Relaxed structures: GaAs0.9375P0.0625/In0.125Ga0.875As0.8125P0.1875 on GaAs(001)

Each layer is strained to the substrate's lattice, and an alloy is one quasirandom cell.

A superlattice of the two layers (As42Ga44In4P6), relaxed in r2SCAN:
96
Lattice="7.9917 0 0 0 7.9917 0 0 0 33.9009" pbc="T T T"
Ga 0.036 4.015 0.714
Ga 3.969 4.059 0.724
Ga 3.984 7.924 0.697
Ga 0.021 7.964 0.72
As 6 4.004 2.095
As 2.006 7.958 2.139
As 5.993 7.979 2.101
As 1.999 4.025 2.158
Ga 2.002 1.992 3.522
Ga 5.992 1.998 3.507
Ga 5.999 5.99 3.523
Ga 1.996 5.996 3.576
As 4 1.997 4.929
As 7.988 1.995 4.935
As 4.009 5.992 4.946
As 7.981 5.994 4.952
Ga 4 0.002 6.343
Ga 3.999 3.992 6.345
Ga 7.988 3.998 6.355
Ga 7.987 7.987 6.354
As 2.004 4.003 7.756
As 5.987 4.001 7.761
As 2.002 7.984 7.752
As 5.988 7.985 7.757
Ga 1.996 1.996 9.146
Ga 5.993 1.995 9.144
Ga 2.039 5.996 9.182
Ga 5.949 5.996 9.182
As 3.997 1.991 10.538
P 3.996 6.002 10.541
As 7.986 1.998 10.552
As 7.987 5.995 10.555
Ga 4 4.039 11.882
Ga 3.995 7.95 11.915
Ga 7.986 0.001 11.961
Ga 7.98 3.995 11.96
As 2.006 0.006 13.343
As 2.026 3.994 13.304
As 5.957 4.002 13.342
As 5.978 7.988 13.36
Ga 2.021 2.02 14.745
Ga 2.011 5.977 14.708
Ga 5.955 2.006 14.766
Ga 5.962 5.989 14.767
As 0.002 2.085 16.123
As 0.02 5.918 16.082
As 3.978 1.991 16.219
As 3.955 6.004 16.177
Ga 0.018 4.029 17.592
Ga 3.974 4.017 17.596
In 0.067 7.973 17.633
Ga 3.924 7.973 17.635
As 2.002 4.004 19.048
As 5.989 4.104 18.971
As 5.895 7.887 19.031
P 2.096 7.983 19.133
Ga 2.027 1.969 20.444
In 5.987 2.009 20.476
Ga 2.058 6.019 20.479
Ga 5.932 5.991 20.522
As 0.111 1.982 21.943
As 0.013 6.009 21.865
P 3.98 5.996 21.89
As 3.9 1.994 21.97
Ga 0.028 4.013 23.289
Ga 3.975 4.056 23.254
Ga 3.939 7.932 23.302
Ga 0.061 7.973 23.336
As 2.022 4.017 24.685
As 5.976 4.003 24.658
P 2.008 7.973 24.697
As 5.987 7.984 24.677
Ga 2.021 1.964 26.037
Ga 2.013 6.031 26.044
Ga 5.969 2.002 26.082
Ga 5.975 5.99 26.09
As 0.015 2.066 27.437
As 0.025 5.931 27.416
As 3.978 1.978 27.519
As 3.964 6.015 27.497
Ga 0.039 4.02 28.896
Ga 3.965 4.01 28.891
In 0.062 7.976 28.979
Ga 3.937 7.977 28.961
As 5.991 4.096 30.252
As 2.011 3.998 30.365
As 5.891 7.892 30.377
P 2.107 7.984 30.46
Ga 2.036 1.97 31.771
In 5.983 2.032 31.798
Ga 2.067 6.014 31.798
Ga 5.931 5.964 31.827
As 0.011 5.992 33.166
P 3.99 5.973 33.212
As 0.112 1.99 33.258
As 3.905 2.011 33.307
